Relaxed point defects in Sn3GeTe4 (R3m)

Each is one defect in a periodic cell, named by the atoms that it adds and removes. Nearby atoms may have rearranged, and its site needn't be the most stable one. Unless it was free, the lattice is the bulk crystal's, which may come from another functional.

One interstitial Fe atom (FeGe6Sn18Te24, charge -2), relaxed in r2SCAN+rVV10:
49
Lattice="0 -10.1835 -3.7037 0 0 11.111 -13.2288 -2.5459 -3.7037" pbc="T T T"
Sn -7.091 -10.863 -5.077
Sn -10.99 -11.588 -3.945
Sn -8.566 -7.035 -3.82
Ge -13.227 -7.433 -3.531
Sn -11.086 -4.116 -3.525
Te -8.79 -9.95 -2.859
Te -4.749 -9.782 -2.548
Te -4.633 -3.278 -1.777
Te -8.904 -3.24 -1.615
Te -10.573 -6.598 -1.05
Te -6.538 -6.473 -1.019
Te -1.992 -6.401 -0.986
Sn -6.639 -9.266 -0.178
Ge -13.036 -12.41 -0.126
Sn -2.363 -1.389 -0.149
Sn -11.074 -9.394 0.032
Sn -2.819 -10.196 0.102
Sn -8.735 -11.744 0.195
Ge -8.617 -5.179 0.345
Sn -12.895 -5.567 0.574
Sn -4.509 -5.014 0.601
Te -0.462 -8.125 1.595
Te -4.553 -8.428 1.707
Te -6.518 -2.879 1.785
Te -0.21 -0.581 1.795
Te -9.048 -8.263 2.005
Te -10.743 -3.036 2.146
Te -1.649 -3.81 2.235
Te -10.744 -11.529 2.868
Sn -6.608 -5.616 3.298
Sn -2.206 -6.503 3.379
Sn -11.002 -6.346 3.353
Sn -4.192 -10.371 3.861
Ge -5.099 -1.785 3.938
Ge -9.11 -9.863 4.189
Fe -6.839 -3.207 4.39
Sn -13.202 -10.491 4.484
Te -4.333 -4.267 4.936
Te -9.003 -4.686 4.969
Te -0.127 -5.786 5.404
Te -10.794 -8.185 5.6
Te -6.13 -7.769 5.587
Te -1.925 -8.797 6.093
Te -1.727 -1.46 6.362
Te -6.701 -1.492 6.481
Sn -6.451 -4.405 6.961
Ge -4.041 -7.455 7.398
Sn -2.358 -4.458 7.871
Te -0.265 -2.904 9.321

One interstitial Fe atom (FeGe6Sn18Te24, charge -1, atomic moments summing to 1.5 μB), relaxed in r2SCAN+rVV10:
49
Lattice="0 -10.1835 -3.7037 0 0 11.111 -13.2288 -2.5459 -3.7037" pbc="T T T"
Te -10.869 -8.724 -4.904
Sn -11.089 -11.442 -3.717
Ge -12.973 -7.299 -3.736
Sn -11.12 -4.065 -3.619
Sn -8.577 -7.462 -3.498
Te -8.965 -10.504 -1.939
Te -4.488 -10.351 -1.854
Te -5.807 -6.041 -1.844
Te -8.857 -3.022 -1.725
Te -1.759 -6.137 -1.246
Te -10.459 -6.435 -1.091
Sn -2.27 -8.846 -0.088
Sn -7.207 -8.02 -0.053
Sn -3.996 -4.504 -0.092
Sn -11.156 -9.053 0.039
Sn -6.642 -1.319 0
Sn -2.355 -1.281 0.025
Sn -13.05 -5.047 0.209
Ge -8.58 -4.996 0.304
Fe -6.331 -5.527 0.781
Te -4.73 -7.608 1.536
Te -0.087 -8.009 1.853
Te -0.198 -0.335 1.898
Te -6.743 -11.21 2.103
Te -9.248 -8.206 2.217
Te -10.867 -3.885 2.241
Te -10.962 -11.684 2.361
Te -2.086 -3.771 2.452
Te -6.288 -3.566 2.459
Sn -6.885 -6.44 3.38
Ge -13.103 -2.604 3.528
Sn -4.562 -9.968 3.6
Sn -2.426 -6.451 3.621
Ge -4.134 -2.284 3.61
Ge -8.907 -10.452 3.753
Sn -13.197 -10.182 3.79
Sn -11.218 -6.443 3.807
Sn -8.769 -2.433 3.81
Te -4.634 -5.5 5.4
Te -0.259 -5.481 5.482
Te -9.013 -5.357 5.552
Te -2.03 -8.996 5.885
Te -6.477 -8.934 5.87
Te -1.974 -1.203 5.857
Ge -4.346 -7.686 7.11
Sn -2.343 -3.803 7.233
Sn -6.684 -3.721 7.354
Te -4.495 -2.372 8.927
Te -0.207 -2.725 9.211

One interstitial Fe atom (FeGe6Sn18Te24, charge +1, atomic moments summing to 2.9 μB), loosely relaxed in r2SCAN+rVV10:
49
Lattice="0 -10.1835 -3.7037 0 0 11.111 -13.2288 -2.5459 -3.7037" pbc="T T T"
Te -11.002 -8.756 -5.129
Sn -6.768 -11.353 -3.869
Sn -11.112 -11.355 -3.763
Ge -13.208 -7.54 -3.809
Sn -8.796 -7.429 -3.679
Te -4.579 -10.427 -1.967
Te -8.993 -10.365 -1.936
Te -8.967 -2.843 -1.869
Te -4.604 -2.772 -1.828
Te -2.004 -6.352 -1.456
Te -10.883 -6.254 -1.382
Te -6.645 -6.267 -1.417
Ge -13.209 -12.632 -0.106
Sn -2.256 -8.983 -0.097
Sn -11.116 -8.887 -0.065
Ge -8.82 -4.965 -0.089
Sn -2.084 -1.25 -0.109
Sn -6.732 -8.912 -0.045
Sn -4.345 -5.306 0.042
Sn -13.128 -4.914 0.156
Fe -3.961 -2.843 1.026
Te -0.141 -7.952 1.831
Te -8.923 -7.916 1.846
Te -4.538 -7.914 1.77
Te -0.097 -0.264 1.78
Te -6.505 -3.685 2.182
Te -10.816 -11.36 2.285
Te -1.943 -3.857 2.282
Te -10.983 -3.655 2.32
Te -6.606 -11.3 2.364
Ge -4.431 -2.417 3.479
Ge -8.776 -10.057 3.624
Sn -11.049 -6.309 3.603
Sn -6.634 -6.316 3.592
Sn -2.296 -6.417 3.678
Sn -13.134 -10.042 3.775
Sn -8.781 -2.324 3.781
Sn -4.363 -10.102 3.902
Te -8.914 -5.261 5.424
Te -4.499 -5.318 5.528
Te -0.162 -5.325 5.517
Te -2.191 -8.797 6.031
Te -6.472 -8.721 5.976
Te -2.068 -1.171 6.041
Ge -4.4 -7.47 7.278
Sn -11.055 -3.801 7.291
Sn -6.706 -3.76 7.38
Sn -2.302 -3.792 7.383
Te -0.096 -2.836 9.248

One interstitial Fe atom (FeGe6Sn18Te24, charge +3, atomic moments summing to 4.3 μB), relaxed in r2SCAN+rVV10:
49
Lattice="0 -10.1835 -3.7037 0 0 11.111 -13.2288 -2.5459 -3.7037" pbc="T T T"
Te -11.057 -8.787 -5.126
Sn -6.818 -11.446 -3.829
Ge -13.199 -7.55 -3.802
Sn -11.114 -11.362 -3.736
Sn -8.8 -7.505 -3.682
Te -4.546 -2.781 -1.862
Te -4.489 -10.373 -1.763
Te -8.923 -10.345 -1.831
Te -8.918 -2.782 -1.803
Te -10.879 -6.266 -1.468
Te -2.01 -6.338 -1.491
Te -6.659 -6.275 -1.445
Sn -2.031 -1.221 -0.156
Ge -13.17 -12.635 -0.111
Sn -11.094 -8.855 -0.105
Sn -2.208 -8.941 -0.065
Ge -8.83 -4.983 -0.118
Sn -6.743 -8.868 -0.021
Sn -4.334 -5.295 0.009
Sn -13.14 -4.94 0.091
Fe -4.305 -2.576 0.744
Te -0.098 -0.191 1.842
Te -8.916 -7.891 1.904
Te -0.06 -7.883 1.92
Te -4.506 -7.83 1.897
Te -10.851 -11.387 2.217
Te -6.612 -11.353 2.275
Te -11.014 -3.714 2.268
Te -6.395 -3.712 2.291
Te -2.219 -3.693 2.27
Ge -8.779 -10.112 3.568
Sn -6.624 -6.369 3.61
Sn -11.056 -6.324 3.597
Sn -2.32 -6.324 3.634
Sn -13.154 -10.059 3.704
Ge -4.377 -2.398 3.658
Sn -8.779 -2.389 3.787
Sn -4.334 -10.136 3.852
Te -8.921 -5.279 5.54
Te -0.107 -5.274 5.534
Te -4.495 -5.381 5.631
Te -6.469 -8.865 5.932
Te -2.227 -8.832 5.967
Te -2.018 -1.192 5.984
Ge -4.412 -7.591 7.301
Sn -11.031 -3.815 7.272
Sn -6.759 -3.798 7.317
Sn -2.233 -3.827 7.295
Te -0.057 -2.8 9.309

One interstitial Fe atom (FeGe6Sn18Te24, charge -3, atomic moments summing to 1.5 μB), relaxed in r2SCAN+rVV10:
49
Lattice="0 -10.1835 -3.7037 0 0 11.111 -13.2288 -2.5459 -3.7037" pbc="T T T"
Te -10.762 -8.619 -4.728
Sn -11.01 -4.124 -3.76
Sn -11.032 -11.435 -3.722
Ge -12.905 -7.203 -3.7
Sn -8.549 -7.237 -3.36
Te -8.866 -3.024 -2.07
Te -5.655 -5.835 -1.97
Te -9.027 -10.583 -1.814
Te -4.469 -10.422 -1.805
Te -1.577 -6.159 -1.213
Te -10.371 -6.178 -0.89
Sn -2.062 -8.889 -0.194
Sn -7.558 -7.596 -0.229
Sn -3.898 -4.378 -0.138
Sn -11.289 -8.881 0.01
Sn -2.342 -1.368 0.038
Sn -13.116 -5.023 0.314
Sn -6.661 -1.469 0.331
Ge -8.209 -4.72 0.505
Fe -6.081 -5.674 0.78
Te -4.58 -7.787 1.118
Te -0.043 -8.092 1.788
Te -0.076 -0.515 1.785
Te -10.977 -11.729 2.13
Te -6.84 -10.993 2.061
Te -9.416 -8.252 2.126
Te -10.986 -3.887 2.362
Te -2.069 -3.867 2.52
Te -6.114 -3.733 2.6
Sn -6.795 -6.821 3.154
Sn -2.538 -6.667 3.557
Ge -13.167 -2.622 3.646
Ge -9.022 -10.577 3.691
Sn -4.923 -9.528 3.75
Ge -4.041 -2.327 3.688
Sn -13.123 -10.162 3.785
Sn -11.272 -6.518 3.767
Sn -8.772 -2.593 3.876
Te -4.766 -5.815 5.264
Te -8.926 -5.527 5.299
Te -0.468 -5.55 5.465
Te -2.059 -1.121 5.901
Te -1.933 -9.014 6.005
Te -6.608 -9.018 6.317
Sn -6.579 -3.562 7.202
Ge -4.374 -7.726 7.279
Sn -2.543 -3.708 7.323
Te -4.624 -2.103 8.888
Te -0.344 -2.757 9.123

One interstitial Fe atom (FeGe6Sn18Te24, charge -4), relaxed in r2SCAN+rVV10:
49
Lattice="0 -10.1835 -3.7037 0 0 11.111 -13.2288 -2.5459 -3.7037" pbc="T T T"
Te -6.094 -9.803 -4.663
Sn -10.945 -10.598 -4.478
Sn -11.285 -4.286 -3.837
Ge -4.158 -8.201 -3.526
Sn -8.739 -7.058 -3.198
Te -13.203 -9.52 -2.793
Te -8.902 -9.871 -2.44
Te -8.886 -3.21 -2.356
Te -2.069 -5.935 -2.058
Te -4.285 -10.421 -1.232
Te -10.569 -6.292 -1.027
Te -6.141 -5.934 -0.987
Ge -0.268 -4.193 -0.935
Ge -12.948 -11.444 -0.836
Sn -11.094 -9.078 -0.451
Ge -8.031 -4.209 0.033
Sn -5.817 -2.456 0.075
Sn -6.818 -8.775 0.171
Sn -2.192 -2.535 0.336
Sn -2.807 -8.151 0.37
Sn -3.968 -5.268 0.922
Te -0.34 -0.608 1.639
Te -10.866 -2.766 1.681
Fe -4.127 -2.849 1.85
Te -9.313 -8.251 1.939
Te -1.775 -10.467 1.977
Te -11.013 -11.753 2.286
Te -6.787 -11.212 2.344
Te -5.33 -7.696 2.395
Sn -11.369 -5.626 2.637
Te -6.228 -3.832 3.075
Te -2.135 -3.875 3.21
Sn -8.702 -2.138 3.647
Ge -9.096 -10.454 3.711
Sn -4.495 -10.364 4.039
Sn -13.115 -10.228 4.036
Sn -2.148 -7.303 4.091
Sn -0.012 -2.059 4.064
Ge -4.3 -2.253 4.292
Sn -7.833 -7.444 4.445
Te -9.328 -4.83 4.683
Te -0.079 -5.817 5.459
Te -4.544 -6.224 5.629
Te -10.636 -7.772 5.796
Te -1.941 -9.318 6.302
Sn -2.447 -4.231 6.655
Sn -6.747 -3.966 6.738
Te -0.34 -2.353 8.151
Te -4.603 -3.071 8.53
